Relaxed surfaces of LaCa3N3 (P63/mmc)

Miller indices refer to the conventional cell with roughly a = 3.9 Å, c = 19.3 Å. A slab's termination, or an adsorbate's site, needn't be the most stable one. Unless it was free, the lattice is the bulk crystal's, which may come from another functional.

A (0001) slab (6 Ca, 2 La and 6 N atoms), relaxed in r2SCAN with the first 6 atoms held:
14
Lattice="3.9042 0 0 -1.9521 3.3811 0 0 0 33.1609" pbc="T T F"
La 0 0 12.796
N 1.952 1.127 14.272
Ca 0 2.254 15.388
Ca 1.952 1.127 17.773
N 0 2.254 17.773
Ca 0 2.254 20.158
Ca 0 2.254 7.39
N 1.952 1.127 7.862
Ca 1.952 1.127 10.164
N 0 2.254 11.414
N 1.952 1.127 21.364
La 0 0 22.765
N 0 2.254 24.322
Ca 1.952 1.127 25.415

A (0001) slab (12 Ca, 4 La and 12 N atoms), relaxed in r2SCAN:
28
Lattice="3.9042 0 0 0 6.7622 0 0 0 35.5459" pbc="T T F"
Ca 1.952 6.046 7.254
N 0 6.266 8.378
Ca 1.952 0.789 10.116
Ca 0 4.679 10.104
N 0 2.005 11.388
N 1.952 5.454 11.395
La 1.952 3.278 12.634
La 0 6.654 12.913
N 0 4.307 14.231
N 1.952 0.848 14.454
Ca 0 2.14 15.325
Ca 1.952 5.322 15.399
Ca 1.952 0.909 17.517
N 0 2.045 17.735
N 1.952 5.426 17.811
Ca 0 4.29 18.029
Ca 0 1.941 20.147
Ca 1.952 5.521 20.221
N 0 4.229 21.092
N 1.952 0.926 21.315
La 1.952 3.273 22.633
La 0 6.659 22.912
N 0 2.073 24.151
N 1.952 5.386 24.158
Ca 1.952 1.298 25.442
Ca 0 4.17 25.43
N 1.952 2.885 27.168
Ca 0 2.665 28.291

A (10-10) slab (24 Ca, 8 La and 24 N atoms), relaxed in r2SCAN with the first 28 atoms held:
56
Lattice="3.9042 0 0 0 19.9059 0 0 0 30.2915" pbc="T T F"
N 1.952 1.476 12.328
Ca 1.952 4.976 12.328
N 1.952 8.477 12.328
Ca 1.952 12.544 12.328
N 1.952 14.929 12.328
Ca 1.952 17.315 12.328
La 0 0 13.455
La 0 9.953 13.455
Ca 1.952 2.591 14.582
N 1.952 4.976 14.582
Ca 1.952 7.362 14.582
N 1.952 11.429 14.582
Ca 1.952 14.929 14.582
N 1.952 18.43 14.582
N 0 1.476 15.709
Ca 0 4.976 15.709
N 0 8.477 15.709
Ca 0 12.544 15.709
N 0 14.929 15.709
Ca 0 17.315 15.709
La 1.952 0 16.836
La 1.952 9.953 16.836
Ca 0 2.591 17.963
N 0 4.976 17.963
Ca 0 7.362 17.963
N 0 11.429 17.963
Ca 0 14.929 17.963
N 0 18.43 17.963
Ca 1.952 2.671 7.932
N 1.952 4.976 7.911
Ca 1.952 7.282 7.932
Ca 0 4.976 9.008
N 0 1.609 9.181
N 0 8.344 9.181
La 1.952 0.102 10.208
La 1.952 9.851 10.208
Ca 0 14.929 11.186
Ca 0 2.647 11.282
N 0 4.976 11.274
Ca 0 7.306 11.282
N 0 11.335 11.412
N 0 18.524 11.412
N 1.952 1.382 18.88
N 1.952 8.571 18.88
Ca 1.952 12.6 19.009
N 1.952 14.929 19.017
Ca 1.952 17.259 19.009
Ca 1.952 4.976 19.106
La 0 10.055 20.083
La 0 19.803 20.083
N 1.952 11.562 21.11
N 1.952 18.297 21.11
Ca 1.952 14.929 21.283
Ca 0 12.624 22.36
N 0 14.929 22.38
Ca 0 17.235 22.36

A (11-28) slab (42 Ca, 14 La and 42 N atoms), relaxed in r2SCAN:
98
Lattice="6.7622 0 0 0 25.3007 0 0 0 27.7994" pbc="T T F"
Ca 1.467 9.033 7.756
Ca 5.295 21.683 7.756
N 2.307 7.412 9.022
N 4.455 20.062 9.022
N 0.95 10.68 9.14
N 5.812 23.331 9.14
Ca 4.522 7.512 9.339
Ca 2.24 20.163 9.339
Ca 5.557 11.121 9.519
Ca 1.206 23.771 9.519
La 3.692 4.137 9.619
La 3.07 16.787 9.619
N 4.626 2.183 10.372
N 2.137 14.834 10.372
N 5.403 5.502 10.456
N 1.359 18.152 10.456
Ca 1.375 12.485 10.566
Ca 5.388 25.136 10.566
Ca 1.092 6.273 10.667
Ca 2.207 9.265 10.652
N 4.563 9.483 10.696
Ca 5.67 18.923 10.667
Ca 4.556 21.915 10.652
N 2.2 22.134 10.696
La 6.759 2.883 11.083
La 0.003 15.534 11.083
N 0.946 0.513 11.532
N 5.816 13.163 11.532
N 2.329 4.167 11.614
N 4.434 16.818 11.614
Ca 5.605 7.954 12.184
Ca 1.157 20.604 12.184
La 3.26 1.667 12.285
N 1.094 8.134 12.31
La 3.502 14.318 12.285
N 5.669 20.784 12.31
Ca 4.573 11.127 12.409
Ca 2.19 23.777 12.409
Ca 4.517 4.984 12.595
Ca 2.245 17.635 12.595
N 2.387 12.078 12.927
N 4.376 24.729 12.927
N 5.837 2.987 13.31
N 0.925 15.637 13.31
Ca 1.174 10.003 13.688
Ca 5.588 22.653 13.688
La 0 0.601 13.9
Ca 2.179 6.926 13.9
N 4.472 6.926 13.9
La 0 13.252 13.9
N 2.29 19.577 13.9
Ca 4.583 19.577 13.9
Ca 1.174 3.85 14.112
Ca 5.588 16.5 14.112
N 5.837 10.866 14.49
N 0.925 23.517 14.49
N 2.387 1.774 14.873
N 4.376 14.425 14.873
Ca 4.517 8.869 15.204
Ca 2.245 21.519 15.204
Ca 4.573 2.726 15.39
Ca 2.19 15.376 15.39
N 1.094 5.719 15.49
La 3.26 12.186 15.514
N 5.669 18.369 15.49
La 3.502 24.836 15.514
Ca 5.605 5.899 15.615
Ca 1.157 18.549 15.615
N 2.329 9.686 16.186
N 4.434 22.336 16.186
N 5.816 0.69 16.268
N 0.946 13.34 16.268
La 6.759 10.969 16.717
La 0.003 23.62 16.717
N 4.563 4.37 17.103
Ca 2.207 4.588 17.147
Ca 1.092 7.58 17.133
N 2.2 17.02 17.103
Ca 4.556 17.239 17.147
Ca 5.67 20.23 17.133
Ca 1.375 1.367 17.234
Ca 5.388 14.018 17.234
N 5.403 8.351 17.344
N 1.359 21.002 17.344
N 4.626 11.67 17.428
N 2.137 24.32 17.428
La 3.692 9.716 18.18
La 3.07 22.366 18.18
Ca 5.557 2.732 18.28
Ca 1.206 15.382 18.28
Ca 4.522 6.34 18.46
Ca 2.24 18.991 18.46
N 0.95 3.172 18.66
N 5.812 15.823 18.66
N 2.307 6.441 18.777
N 4.455 19.091 18.777
Ca 1.467 4.82 20.043
Ca 5.295 17.471 20.043

A (21-30) slab (54 Ca, 18 La and 54 N atoms), relaxed in r2SCAN with the first 54 atoms held:
126
Lattice="10.3295 0 0 0 19.9059 0 0 0 27.5675" pbc="T T F"
Ca 1.476 2.591 11.654
N 1.476 4.976 11.654
Ca 1.476 7.362 11.654
N 1.476 11.429 11.654
Ca 1.476 14.929 11.654
N 1.476 18.43 11.654
N 3.689 1.476 12.08
Ca 3.689 4.976 12.08
N 3.689 8.477 12.08
Ca 3.689 12.544 12.08
N 3.689 14.929 12.08
Ca 3.689 17.315 12.08
La 5.903 0 12.506
La 5.903 9.953 12.506
Ca 8.116 2.591 12.932
N 8.116 4.976 12.932
Ca 8.116 7.362 12.932
N 8.116 11.429 12.932
Ca 8.116 14.929 12.932
N 8.116 18.43 12.932
N 0 1.476 13.358
Ca 0 4.976 13.358
N 0 8.477 13.358
Ca 0 12.544 13.358
N 0 14.929 13.358
Ca 0 17.315 13.358
La 2.213 0 13.784
La 2.213 9.953 13.784
Ca 4.427 2.591 14.21
N 4.427 4.976 14.21
Ca 4.427 7.362 14.21
N 4.427 11.429 14.21
Ca 4.427 14.929 14.21
N 4.427 18.43 14.21
N 6.64 1.476 14.636
Ca 6.64 4.976 14.636
N 6.64 8.477 14.636
Ca 6.64 12.544 14.636
N 6.64 14.929 14.636
Ca 6.64 17.315 14.636
La 8.854 0 15.062
La 8.854 9.953 15.062
Ca 0.738 2.591 15.488
N 0.738 4.976 15.488
Ca 0.738 7.362 15.488
N 0.738 11.429 15.488
Ca 0.738 14.929 15.488
N 0.738 18.43 15.488
N 2.951 1.476 15.914
Ca 2.951 4.976 15.914
N 2.951 8.477 15.914
Ca 2.951 12.544 15.914
N 2.951 14.929 15.914
Ca 2.951 17.315 15.914
Ca 2.713 2.66 7.819
N 2.938 4.976 7.82
Ca 2.713 7.293 7.819
Ca 5.104 4.976 8.13
N 4.555 1.339 8.708
N 4.555 8.614 8.708
Ca 9.286 2.69 8.93
Ca 9.286 7.263 8.93
La 6.479 10.048 8.933
La 6.479 19.811 8.933
N 9.154 4.976 8.989
Ca 8.608 14.929 8.991
Ca 1.148 4.976 9.389
N 1.124 1.93 9.458
N 1.124 8.023 9.458
Ca 0.489 12.603 9.533
Ca 0.489 17.256 9.533
N 8.754 11.531 9.557
N 0.419 14.929 9.564
N 8.754 18.328 9.557
La 2.994 0.183 10.056
La 2.994 9.77 10.056
Ca 4.962 14.929 10.223
N 5.364 4.976 10.345
Ca 5.27 2.649 10.474
Ca 5.27 7.303 10.474
N 5.23 11.281 10.551
N 5.23 18.578 10.551
N 7.427 1.412 10.706
Ca 7.629 4.976 10.694
N 7.427 8.541 10.706
N 7.125 14.929 10.674
Ca 7.28 12.589 10.929
Ca 7.28 17.27 10.929
La 9.515 10.006 11.167
La 9.515 19.853 11.167
La 5.242 0.053 16.4
La 5.242 9.9 16.4
Ca 7.476 2.636 16.639
Ca 7.476 7.317 16.639
N 7.632 4.976 16.893
N 7.329 11.365 16.861
Ca 7.127 14.929 16.874
N 7.329 18.494 16.861
N 9.526 1.328 17.017
N 9.526 8.625 17.017
Ca 9.487 12.602 17.094
Ca 9.487 17.256 17.094
N 9.393 14.929 17.222
Ca 9.795 4.976 17.344
La 1.432 10.136 17.511
La 1.432 19.723 17.511
N 6.002 1.578 18.01
Ca 3.938 2.65 18.035
N 4.008 4.976 18.004
Ca 3.938 7.303 18.035
N 6.002 8.375 18.01
N 3.303 11.883 18.109
N 3.303 17.976 18.109
Ca 3.279 14.929 18.179
La 8.278 0.095 18.635
Ca 6.148 4.976 18.577
La 8.278 9.858 18.635
Ca 5.471 12.643 18.638
N 5.602 14.929 18.579
Ca 5.471 17.216 18.638
N 10.201 11.292 18.859
N 10.201 18.567 18.859
Ca 9.653 14.929 19.438
Ca 1.713 12.613 19.749
N 1.489 14.929 19.748
Ca 1.713 17.246 19.749
